Relaxed surfaces of K2MgF2Mn2P2 (I4/mmm)

Miller indices refer to the conventional cell with roughly a = 4.1 Å, c = 19.3 Å. A slab's termination, or an adsorbate's site, needn't be the most stable one. Unless it was free, the lattice is the bulk crystal's, which may come from another functional.

A (001) slab (8 F, 8 K, 4 Mg, 8 Mn and 8 P atoms), relaxed in r2SCAN with the first 18 atoms held:
36
Lattice="5.8666 0 0 0 5.8666 0 0 0 33.2633" pbc="T T F"
K 2.933 0 13.152
K 0 2.933 13.152
Mg 0 0 14.892
F 1.467 1.467 14.892
F 4.4 1.467 14.892
Mg 2.933 2.933 14.892
F 1.467 4.4 14.892
F 4.4 4.4 14.892
K 2.933 0 16.632
K 0 2.933 16.632
P 0 0 17.949
P 2.933 2.933 17.949
Mn 1.467 1.467 19.318
Mn 4.4 1.467 19.318
Mn 1.467 4.4 19.318
Mn 4.4 4.4 19.318
P 2.933 0 20.686
P 0 2.933 20.686
K 0 0 7.679
P 2.933 0 9.296
P 0 2.933 9.296
Mn 1.479 1.479 10.516
Mn 4.388 1.479 10.516
Mn 1.479 4.388 10.516
Mn 4.388 4.388 10.516
P 0 0 11.874
P 2.933 2.933 11.902
K 2.933 2.933 21.976
K 0 0 22.086
Mg 2.933 0 23.434
Mg 0 2.933 23.434
F 1.508 1.508 23.725
F 4.359 1.508 23.725
F 1.508 4.359 23.725
F 4.359 4.359 23.725
K 2.933 2.933 25.683
